Relaxed structures: P63/mmc MoTe2(0001) on Fm-3m K2Pt(111)

9 cells of MoTe2(0001) on 4 of K2Pt(111), with [2-1-10] along [10-1]; the film is strained by −0.4% and −0.4% in the plane and +0.5% along its normal. The learned potential PET-MAD placed the film on the substrate, for up to three pairs of terminations. DFT then relaxed up to 6 Å on each side of the interface, with the rest of the substrate held and the rest of the film rigid, and the same atoms of each slab alone.

The interface (48 K, 36 Mo, 24 Pt and 72 Te atoms), relaxed in r2SCAN+rVV10:
180
Lattice="10.5998 0 0 -5.2999 9.1797 0 0 0 67.2" pbc="T T F"
K 0.008 0.014 7.611
K 5.308 0.014 7.611
K -2.642 4.604 7.611
K 2.658 4.604 7.611
Pt 2.655 1.543 8.77
Pt 7.955 1.543 8.77
Pt 0.005 6.133 8.77
Pt 5.305 6.133 8.77
K 0.01 3.073 9.848
K 5.31 3.073 9.848
K -2.64 7.663 9.848
K 2.66 7.663 9.848
K 2.65 1.532 12.001
K 7.95 1.532 12.001
K 0 6.122 12.001
K 5.3 6.122 12.001
Pt 0 3.06 13.069
Pt 5.3 3.06 13.069
Pt -2.65 7.65 13.069
Pt 2.65 7.65 13.069
K 0 0 14.151
K 5.3 0 14.151
K -2.65 4.59 14.151
K 2.65 4.59 14.151
K 0 3.06 16.315
K 5.3 3.06 16.315
K -2.65 7.65 16.315
K 2.65 7.65 16.315
Pt 0 0 17.397
Pt 5.3 0 17.397
Pt -2.65 4.59 17.397
Pt 2.65 4.59 17.397
K 2.65 1.53 18.479
K 7.95 1.53 18.479
K 0 6.12 18.479
K 5.3 6.12 18.479
K 0 0 20.642
K 5.3 0 20.642
K -2.65 4.59 20.642
K 2.65 4.59 20.642
Pt 2.65 1.53 21.724
Pt 7.95 1.53 21.724
Pt 0 6.12 21.724
Pt 5.3 6.12 21.724
K 0 3.06 22.806
K 5.3 3.06 22.806
K -2.65 7.65 22.806
K 2.65 7.65 22.806
K 2.65 1.53 24.97
K 7.95 1.53 24.97
K 0 6.12 24.97
K 5.3 6.12 24.97
Pt 0 3.06 26.052
Pt 5.3 3.06 26.052
Pt -2.65 7.65 26.052
Pt 2.65 7.65 26.052
K 0.003 0 27.16
K -2.649 4.589 27.163
K 2.647 4.587 27.151
K -0.002 9.176 27.153
K -0.04 3.067 29.314
K 5.335 3.07 29.301
K -2.653 7.596 29.316
K 2.653 7.641 29.286
Pt 2.647 4.59 30.396
Pt 0.009 9.161 30.399
Pt 5.288 9.161 30.418
Pt 7.946 4.577 30.494
K 2.659 1.526 31.263
K 7.932 1.485 31.497
K 0.04 6.129 31.501
K 5.258 6.109 31.496
Te 6.079 1.45 34.635
Te 9.63 1.449 34.642
Te 0.787 4.495 34.638
Te 4.32 4.497 34.634
Te 7.853 4.506 34.612
Te -0.989 7.572 34.639
Te 2.553 7.566 34.616
Te 6.094 7.573 34.642
Te 2.551 1.445 34.677
Mo 0.779 0.422 36.443
Mo 4.328 0.423 36.44
Mo 7.852 0.424 36.426
Mo -0.989 3.491 36.437
Mo 2.555 3.495 36.439
Mo 6.095 3.491 36.436
Mo -2.747 6.534 36.437
Mo 0.788 6.547 36.425
Mo 4.317 6.545 36.426
Te 2.554 1.447 38.239
Te 6.092 1.448 38.234
Te 9.611 1.447 38.235
Te 0.782 4.512 38.233
Te 4.324 4.511 38.234
Te 7.852 4.505 38.242
Te -0.978 7.56 38.233
Te 2.552 7.566 38.225
Te 6.083 7.559 38.235
Te 0.789 0.425 41.736
Te 4.322 0.425 41.736
Te 7.856 0.425 41.736
Te -0.978 3.485 41.736
Te 2.556 3.485 41.736
Te 6.089 3.485 41.736
Te -2.744 6.545 41.736
Te 0.789 6.545 41.736
Te 4.322 6.545 41.736
Mo 2.556 1.445 43.536
Mo 6.089 1.445 43.536
Mo 9.622 1.445 43.536
Mo 0.789 4.505 43.536
Mo 4.322 4.505 43.536
Mo 7.856 4.505 43.536
Mo -0.977 7.565 43.536
Mo 2.556 7.565 43.536
Mo 6.089 7.565 43.536
Te 0.789 0.425 45.336
Te 4.322 0.425 45.336
Te 7.856 0.425 45.336
Te -0.977 3.485 45.336
Te 2.556 3.485 45.336
Te 6.089 3.485 45.336
Te -2.744 6.545 45.336
Te 0.789 6.545 45.336
Te 4.322 6.545 45.336
Te 2.557 1.443 48.895
Te 6.09 1.443 48.895
Te 9.624 1.443 48.895
Te 0.79 4.503 48.895
Te 4.324 4.503 48.895
Te 7.857 4.503 48.895
Te -0.976 7.563 48.895
Te 2.557 7.563 48.895
Te 6.09 7.563 48.895
Mo 0.79 0.423 50.695
Mo 4.324 0.423 50.695
Mo 7.857 0.423 50.695
Mo -0.976 3.483 50.695
Mo 2.557 3.483 50.695
Mo 6.09 3.483 50.695
Mo -2.743 6.543 50.695
Mo 0.79 6.543 50.695
Mo 4.324 6.543 50.695
Te 2.557 1.443 52.495
Te 6.09 1.443 52.495
Te 9.624 1.443 52.495
Te 0.79 4.503 52.495
Te 4.324 4.503 52.495
Te 7.857 4.503 52.495
Te -0.976 7.563 52.495
Te 2.557 7.563 52.495
Te 6.09 7.563 52.495
Te 0.784 0.423 55.978
Te 4.318 0.423 55.978
Te 7.851 0.423 55.978
Te -0.982 3.483 55.978
Te 2.551 3.483 55.978
Te 6.084 3.483 55.978
Te -2.749 6.543 55.978
Te 0.784 6.543 55.978
Te 4.318 6.543 55.978
Mo 2.55 1.444 57.777
Mo 6.083 1.444 57.777
Mo 9.617 1.444 57.777
Mo 0.783 4.504 57.777
Mo 4.317 4.504 57.777
Mo 7.85 4.504 57.777
Mo -0.983 7.564 57.777
Mo 2.55 7.564 57.777
Mo 6.083 7.564 57.777
Te 0.785 0.423 59.57
Te 4.319 0.423 59.57
Te 7.852 0.423 59.57
Te -0.981 3.483 59.57
Te 2.552 3.483 59.57
Te 6.085 3.483 59.57
Te -2.748 6.543 59.57
Te 0.785 6.543 59.57
Te 4.319 6.543 59.57

The strained slab of P63/mmc MoTe2(0001) alone (36 Mo and 72 Te atoms), relaxed in r2SCAN+rVV10:
108
Lattice="10.5998 0 0 -5.2999 9.1797 0 0 0 38.4" pbc="T T F"
Te 2.557 1.434 6.747
Te 6.091 1.435 6.746
Te 9.625 1.433 6.745
Te 0.791 4.494 6.745
Te 4.324 4.494 6.745
Te 7.856 4.495 6.745
Te -0.975 7.554 6.746
Te 2.557 7.555 6.745
Te 6.091 7.554 6.744
Mo 0.791 0.414 8.539
Mo 4.324 0.414 8.54
Mo 7.857 0.414 8.54
Mo -0.977 3.474 8.538
Mo 2.557 3.474 8.539
Mo 6.09 3.474 8.54
Mo -2.743 6.534 8.539
Mo 0.79 6.534 8.539
Mo 4.324 6.533 8.539
Te 2.557 1.435 10.337
Te 6.091 1.435 10.338
Te 9.625 1.434 10.337
Te 0.791 4.495 10.336
Te 4.325 4.493 10.337
Te 7.858 4.493 10.337
Te -0.976 7.553 10.337
Te 2.558 7.552 10.336
Te 6.091 7.553 10.337
Te 0.784 0.417 13.821
Te 4.317 0.417 13.821
Te 7.851 0.417 13.821
Te -0.983 3.477 13.821
Te 2.551 3.477 13.821
Te 6.084 3.477 13.821
Te -2.749 6.537 13.821
Te 0.784 6.537 13.821
Te 4.317 6.537 13.821
Mo 2.551 1.437 15.621
Mo 6.084 1.437 15.621
Mo 9.617 1.437 15.621
Mo 0.784 4.497 15.621
Mo 4.317 4.497 15.621
Mo 7.851 4.497 15.621
Mo -0.983 7.557 15.621
Mo 2.551 7.557 15.621
Mo 6.084 7.557 15.621
Te 0.784 0.417 17.421
Te 4.317 0.417 17.421
Te 7.851 0.417 17.421
Te -0.983 3.477 17.421
Te 2.551 3.477 17.421
Te 6.084 3.477 17.421
Te -2.749 6.537 17.421
Te 0.784 6.537 17.421
Te 4.317 6.537 17.421
Te 2.552 1.435 20.98
Te 6.085 1.435 20.98
Te 9.618 1.435 20.98
Te 0.785 4.495 20.98
Te 4.319 4.495 20.98
Te 7.852 4.495 20.98
Te -0.981 7.555 20.98
Te 2.552 7.555 20.98
Te 6.085 7.555 20.98
Mo 0.785 0.415 22.78
Mo 4.319 0.415 22.78
Mo 7.852 0.415 22.78
Mo -0.981 3.475 22.78
Mo 2.552 3.475 22.78
Mo 6.085 3.475 22.78
Mo -2.748 6.535 22.78
Mo 0.785 6.535 22.78
Mo 4.319 6.535 22.78
Te 2.552 1.435 24.581
Te 6.085 1.435 24.581
Te 9.619 1.435 24.581
Te 0.785 4.495 24.581
Te 4.319 4.495 24.581
Te 7.852 4.495 24.581
Te -0.981 7.555 24.581
Te 2.552 7.555 24.581
Te 6.085 7.555 24.581
Te 0.779 0.415 28.064
Te 4.313 0.415 28.064
Te 7.846 0.415 28.064
Te -0.987 3.475 28.064
Te 2.546 3.475 28.064
Te 6.079 3.475 28.064
Te -2.754 6.535 28.064
Te 0.779 6.535 28.064
Te 4.313 6.535 28.064
Mo 2.545 1.436 29.862
Mo 6.078 1.436 29.862
Mo 9.611 1.436 29.862
Mo 0.778 4.496 29.862
Mo 4.311 4.496 29.862
Mo 7.845 4.496 29.862
Mo -0.988 7.556 29.862
Mo 2.545 7.556 29.862
Mo 6.078 7.556 29.862
Te 0.78 0.415 31.656
Te 4.314 0.415 31.656
Te 7.847 0.415 31.656
Te -0.986 3.475 31.656
Te 2.547 3.475 31.656
Te 6.08 3.475 31.656
Te -2.753 6.535 31.656
Te 0.78 6.535 31.656
Te 4.314 6.535 31.656
